Relaxed structures: C2/m Ni3Sn4(001) on Fd-3m NdMg2(100)

3 cells of Ni3Sn4(001) on 2 of NdMg2(100), with [130] along [001]; the film is strained by +0.9% and +0.8% in the plane and −0.6% along its normal. The learned potential PET-MAD placed the film on the substrate, for up to three pairs of terminations. DFT then relaxed up to 6 Å on each side of the interface, with the rest of the substrate held and the rest of the film rigid, and the same atoms of each slab alone.

The interface (24 Mg, 12 Nd, 27 Ni and 36 Sn atoms), relaxed in r2SCAN+rVV10:
99
Lattice="6.1185 6.1185 0 -6.1185 6.1185 0 0 0 40.32" pbc="T T F"
Mg -1.541 3.06 7.029
Mg 1.532 3.057 7.03
Mg -1.541 9.178 7.029
Mg 1.532 9.175 7.03
Nd -3.069 6.113 8.068
Nd 3.049 6.113 8.068
Mg -0.006 1.512 9.111
Mg -0.002 4.606 9.111
Mg -0.006 7.631 9.111
Mg -0.002 10.725 9.111
Nd 3.053 3.063 10.082
Nd 3.053 9.181 10.082
Mg -4.587 6.12 11.284
Mg -1.533 6.116 11.289
Mg 1.532 6.121 11.284
Mg 4.586 6.116 11.289
Nd 0 3.059 12.391
Nd 0 9.178 12.391
Mg -3.059 4.589 13.473
Mg 3.059 4.589 13.473
Mg -3.059 7.648 13.473
Mg 3.059 7.648 13.473
Nd 6.036 6.12 14.59
Nd 0.112 6.119 14.717
Mg -1.479 3.064 15.576
Mg 1.523 3.112 15.62
Mg 1.523 9.127 15.62
Mg -1.479 9.176 15.576
Nd -3.11 6.119 16.429
Mg -0.073 1.486 17.793
Nd 2.999 6.119 17.81
Mg -0.073 10.754 17.794
Mg 0.106 4.552 18.024
Mg 0.106 7.686 18.025
Nd -3.019 3.752 18.451
Nd -3.02 8.487 18.451
Sn -4.33 6.119 20.086
Ni 0.258 2.163 20.244
Ni 0.165 6.119 20.237
Ni 0.259 10.074 20.244
Sn 1.911 4.264 20.379
Sn 1.912 7.974 20.379
Sn 4.791 6.118 20.631
Sn -1.3 4.107 20.965
Sn -1.301 8.13 20.965
Ni -3.74 4.087 21.717
Ni -3.74 8.151 21.717
Ni 2.499 6.119 21.973
Sn 0.023 2.009 22.763
Sn 0.074 6.118 22.813
Sn 0.023 10.226 22.763
Sn -3.279 6.119 23.288
Sn 2.882 4.029 23.375
Sn 2.882 8.209 23.375
Ni -1.559 4.099 23.536
Ni 4.596 6.117 23.464
Ni -1.56 8.135 23.537
Ni -1.128 2.033 25.128
Ni -1.128 6.112 25.128
Ni -1.128 10.191 25.128
Sn 0.593 4.075 25.236
Sn -5.526 6.114 25.236
Sn 0.593 8.154 25.236
Sn -2.701 4.08 25.867
Sn 3.418 6.119 25.867
Sn -2.701 8.159 25.867
Ni 1.063 2.053 26.804
Ni 1.063 6.132 26.804
Ni 1.063 10.211 26.804
Sn -1.289 2.07 27.745
Sn -1.289 6.149 27.745
Sn -1.289 10.228 27.745
Sn 1.542 4.115 28.371
Sn -4.577 6.154 28.371
Sn 1.542 8.194 28.371
Ni -2.86 4.117 28.483
Ni 3.258 6.157 28.483
Ni -2.86 8.196 28.483
Ni 3.669 4.114 30.108
Ni -2.449 6.154 30.108
Ni 3.669 8.193 30.108
Sn -0.772 4.113 30.274
Sn 5.347 6.153 30.274
Sn -0.772 8.192 30.274
Sn -4.027 4.114 30.789
Sn 2.092 6.154 30.789
Sn -4.027 8.193 30.789
Ni -0.303 2.074 31.82
Ni -0.303 6.152 31.82
Ni -0.303 10.232 31.82
Sn 3.488 4.112 32.853
Sn -2.631 6.152 32.853
Sn 3.488 8.191 32.853
Ni 1.887 2.074 33.227
Ni 1.887 6.153 33.227
Ni 1.887 10.232 33.227
Sn 0.319 4.115 33.298
Sn -5.8 6.155 33.298
Sn 0.319 8.194 33.298

The strained slab of C2/m Ni3Sn4(001) alone (27 Ni and 36 Sn atoms), relaxed in r2SCAN+rVV10:
63
Lattice="6.1185 6.1185 0 -6.1185 6.1185 0 0 0 26.88" pbc="T T F"
Sn 1.874 4.08 6.934
Sn -4.244 6.12 6.934
Sn 1.874 8.159 6.934
Ni 0.295 2.041 7.024
Ni 0.295 6.12 7.024
Ni 0.295 10.198 7.024
Sn -1.299 4.08 7.411
Sn 4.82 6.12 7.411
Sn -1.299 8.159 7.411
Ni -3.646 4.081 8.434
Ni 2.473 6.12 8.434
Ni -3.646 8.16 8.434
Sn 0.08 2.041 9.454
Sn 0.08 6.12 9.454
Sn 0.08 10.199 9.454
Sn 2.914 4.081 9.964
Sn -3.205 6.12 9.964
Sn 2.914 8.16 9.964
Ni -1.523 4.08 10.125
Ni 4.595 6.119 10.125
Ni -1.523 8.159 10.125
Ni -1.099 2.036 11.766
Ni -1.099 6.115 11.766
Ni -1.099 10.194 11.766
Sn 0.621 4.077 11.873
Sn -5.497 6.117 11.873
Sn 0.621 8.156 11.873
Sn -2.672 4.082 12.505
Sn 3.446 6.122 12.505
Sn -2.672 8.161 12.505
Ni 1.092 2.055 13.441
Ni 1.092 6.134 13.441
Ni 1.092 10.213 13.441
Sn -1.261 2.073 14.382
Sn -1.261 6.152 14.382
Sn -1.261 10.231 14.382
Sn 1.57 4.117 15.008
Sn -4.549 6.157 15.008
Sn 1.57 8.197 15.008
Ni -2.832 4.12 15.12
Ni 3.286 6.159 15.12
Ni -2.832 8.199 15.12
Ni 3.697 4.117 16.746
Ni -2.421 6.157 16.746
Ni 3.697 8.196 16.746
Sn -0.744 4.116 16.911
Sn 5.375 6.156 16.911
Sn -0.744 8.195 16.911
Sn -3.998 4.117 17.426
Sn 2.12 6.156 17.426
Sn -3.998 8.196 17.426
Ni -0.275 2.076 18.457
Ni -0.275 6.155 18.457
Ni -0.275 10.234 18.457
Sn 3.516 4.115 19.491
Sn -2.602 6.155 19.491
Sn 3.516 8.194 19.491
Ni 1.915 2.077 19.864
Sn 0.347 4.118 19.935
Sn -5.771 6.158 19.935
Ni 1.915 6.156 19.864
Sn 0.347 8.197 19.935
Ni 1.915 10.235 19.864

The interface (24 Mg, 12 Nd, 27 Ni and 36 Sn atoms), relaxed in r2SCAN+rVV10:
99
Lattice="6.1185 6.1185 0 -6.1185 6.1185 0 0 0 40.32" pbc="T T F"
Mg 1.835 3.052 6.827
Mg 1.835 9.171 6.827
Nd -3.032 6.111 7.836
Nd 3.087 6.111 7.836
Mg 0.002 1.533 8.764
Mg 0.003 4.58 8.764
Mg 0.002 7.652 8.764
Mg 0.003 10.699 8.764
Nd 3.023 3.06 9.848
Nd 3.023 9.179 9.848
Mg -4.587 6.118 10.973
Mg -1.525 6.117 10.972
Mg 1.531 6.118 10.973
Mg 4.593 6.117 10.972
Nd -0.003 3.058 12.091
Nd -0.003 9.176 12.091
Mg -3.059 4.589 13.157
Mg 3.059 4.589 13.157
Mg -3.059 7.648 13.157
Mg 3.059 7.648 13.157
Nd -0.084 6.119 14.305
Nd 6.111 6.118 14.508
Mg -1.503 3.021 15.386
Mg 1.505 3.069 15.406
Mg -1.503 9.215 15.387
Mg 1.506 9.167 15.406
Nd -3.021 6.118 15.994
Nd 2.816 6.118 16.142
Mg -0.182 4.567 17.779
Mg -0.18 7.666 17.781
Mg 0.395 1.489 17.872
Mg 0.396 10.744 17.873
Nd 3.252 3.523 18.462
Nd 3.252 8.703 18.462
Mg -2.665 6.114 19.055
Mg 1.796 6.113 19.295
Sn 4.543 6.113 20.11
Ni -0.102 10.171 20.449
Ni -0.102 2.055 20.452
Ni -0.186 6.114 20.677
Sn -1.653 4.091 20.756
Sn -1.653 8.136 20.757
Sn 1.451 3.98 21.142
Sn -4.69 6.114 21.071
Sn 1.451 8.246 21.142
Ni 3.847 4.16 21.991
Ni 3.847 8.068 21.992
Ni -2.343 6.114 22.189
Sn 0.065 1.996 23.04
Sn 0.066 10.23 23.039
Sn 0.084 6.112 23.122
Sn -2.763 4.035 23.646
Sn 3.377 6.114 23.57
Sn -2.763 8.192 23.646
Ni 1.686 4.07 23.778
Ni -4.451 6.112 23.765
Ni 1.686 8.154 23.778
Ni 1.254 2.028 25.398
Ni 1.254 6.107 25.398
Ni 1.254 10.186 25.398
Sn -0.467 4.07 25.505
Sn 5.652 6.109 25.505
Sn -0.467 8.149 25.505
Sn 2.827 4.074 26.136
Sn -3.292 6.114 26.136
Sn 2.827 8.153 26.136
Ni -0.937 2.048 27.073
Ni -0.937 6.127 27.073
Ni -0.937 10.206 27.073
Sn 1.415 2.065 28.014
Sn 1.415 6.144 28.014
Sn 1.415 10.223 28.014
Sn -1.415 4.11 28.64
Sn 4.703 6.149 28.64
Sn -1.415 8.189 28.64
Ni 2.987 4.112 28.752
Ni -3.132 6.152 28.752
Ni 2.987 8.191 28.752
Ni -3.543 4.109 30.378
Ni 2.576 6.149 30.378
Ni -3.543 8.188 30.378
Sn 0.898 4.108 30.543
Sn -5.22 6.148 30.543
Sn 0.898 8.187 30.543
Sn -1.966 2.07 31.058
Sn -1.966 6.149 31.058
Sn -1.966 10.228 31.058
Ni 0.43 2.068 32.089
Ni 0.43 6.148 32.089
Ni 0.43 10.226 32.089
Sn -3.362 4.107 33.123
Sn 2.757 6.147 33.123
Sn -3.362 8.187 33.123
Ni -1.76 2.069 33.496
Ni -1.76 6.148 33.496
Ni -1.76 10.227 33.496
Sn -0.193 4.11 33.568
Sn 5.926 6.15 33.568
Sn -0.193 8.189 33.568

The interface (24 Mg, 12 Nd, 27 Ni and 36 Sn atoms), relaxed in r2SCAN+rVV10:
99
Lattice="6.1185 6.1185 0 -6.1185 6.1185 0 0 0 40.32" pbc="T T F"
Nd -6.112 6.113 6.888
Nd 0.006 6.113 6.888
Mg -1.552 3.055 7.66
Mg 1.542 3.056 7.658
Mg -1.552 9.174 7.66
Mg 1.542 9.175 7.658
Nd -3.06 6.112 8.731
Nd 3.058 6.112 8.731
Mg 0.001 1.525 9.872
Mg 0.003 4.592 9.875
Mg 0.001 7.644 9.872
Mg 0.004 10.71 9.875
Nd -3.063 3.062 10.959
Nd 3.056 3.062 10.959
Mg -4.589 6.119 12.057
Mg -1.53 6.119 12.057
Mg 1.53 6.119 12.057
Mg 4.589 6.119 12.057
Nd 0 3.059 13.139
Nd 0 9.178 13.139
Mg -3.058 4.562 14.24
Mg -3.059 7.607 14.248
Mg 3.057 4.549 14.27
Mg 3.057 7.626 14.282
Nd 0.034 6.025 15.301
Nd -0.04 12.142 15.294
Mg 1.528 2.937 16.405
Mg -1.526 3.127 16.374
Mg -1.523 9.055 16.4
Mg 1.531 9.257 16.374
Nd 3.057 6.152 17.608
Nd -3.043 5.863 18.139
Mg -0.202 1.34 18.224
Mg 0.221 7.486 18.233
Mg 0.396 4.536 18.669
Mg -0.413 10.651 18.666
Sn 3.038 8.276 20.108
Ni 1.032 6.526 20.419
Ni 5.041 6.53 20.412
Sn 1.108 2.187 20.478
Sn -1.162 8.297 20.465
Ni -3.088 6.67 20.634
Sn 3.036 4.924 20.817
Sn -5.003 5.009 21.013
Sn -1.163 5.005 21.009
Ni -1.065 2.585 21.883
Ni 1.012 8.704 21.875
Ni -3.082 8.803 22.084
Sn 0.995 6.341 22.911
Sn 5.072 6.339 22.909
Sn -3.084 6.429 23.081
Sn 3.032 9.167 23.41
Sn 0.95 3.084 23.496
Sn -0.997 9.201 23.493
Ni -1.064 4.745 23.629
Ni 3.034 4.772 23.609
Ni 1.012 10.863 23.631
Ni -3.09 5.181 25.269
Ni 0.989 5.18 25.269
Ni 5.068 5.181 25.269
Sn -5.127 6.901 25.377
Sn -1.048 6.901 25.377
Sn 3.031 6.901 25.377
Sn -1.043 3.607 26.008
Sn 3.036 3.607 26.008
Sn 0.996 9.726 26.008
Ni -1.031 1.253 26.945
Ni -3.07 7.372 26.945
Ni 1.009 7.372 26.945
Sn -3.053 5.019 27.886
Sn 1.026 5.019 27.886
Sn -1.013 11.137 27.886
Sn 1.031 1.731 28.512
Sn -1.008 7.85 28.512
Sn 3.071 7.85 28.512
Ni -1.006 3.448 28.624
Ni 3.073 3.448 28.624
Ni 1.034 9.566 28.624
Ni -3.048 3.859 30.249
Ni 1.031 3.859 30.249
Ni -1.008 9.977 30.249
Sn -5.089 5.536 30.415
Sn -1.01 5.536 30.415
Sn 3.069 5.536 30.415
Sn -1.009 2.282 30.93
Sn -3.048 8.4 30.93
Sn 1.031 8.4 30.93
Ni -3.049 6.005 31.961
Ni 1.03 6.005 31.961
Ni 5.109 6.005 31.961
Sn -3.05 3.678 32.994
Sn 1.029 3.678 32.994
Sn -1.01 9.796 32.994
Ni -1.01 2.076 33.368
Sn -5.087 6.627 33.439
Sn -1.008 6.627 33.439
Sn 3.071 6.627 33.439
Ni -3.049 8.195 33.368
Ni 1.03 8.195 33.368
